Relaxed surfaces of MgCdTe2 (P-4m2)

Miller indices refer to the conventional cell with roughly a = 4.5 Å, c = 6.2 Å. A slab's termination, or an adsorbate's site, needn't be the most stable one. Unless it was free, the lattice is the bulk crystal's, which may come from another functional.

A (001) slab (3 Cd, 3 Mg and 6 Te atoms), relaxed in r2SCAN+rVV10:
12
Lattice="4.7114 0 0 0 4.7114 0 0 0 28.9435" pbc="T T F"
Te 2.356 0 7.183
Mg 0 0 8.819
Cd 2.356 2.356 8.825
Te 0 2.356 10.45
Te 2.356 0 12.845
Mg 0 0 14.472
Cd 2.356 2.356 14.472
Te 0 2.356 16.099
Te 2.356 0 18.493
Mg 0 0 20.125
Cd 2.356 2.356 20.118
Te 0 2.356 21.76

A (001) slab (4 Cd, 4 Mg and 8 Te atoms), relaxed in r2SCAN+rVV10 with the first 6 atoms held:
16
Lattice="4.7114 0 0 0 4.7114 0 0 0 34.5963" pbc="T T F"
Mg 0 0 14.472
Cd 2.356 2.356 14.472
Te 0 2.356 16.101
Te 2.356 0 18.495
Mg 0 0 20.125
Cd 2.356 2.356 20.125
Te 2.356 0 7.183
Mg 0 0 8.819
Cd 2.356 2.356 8.825
Te 0 2.356 10.45
Te 2.356 0 12.845
Te 0 2.356 21.752
Te 2.356 0 24.146
Mg 0 0 25.778
Cd 2.356 2.356 25.771
Te 0 2.356 27.413
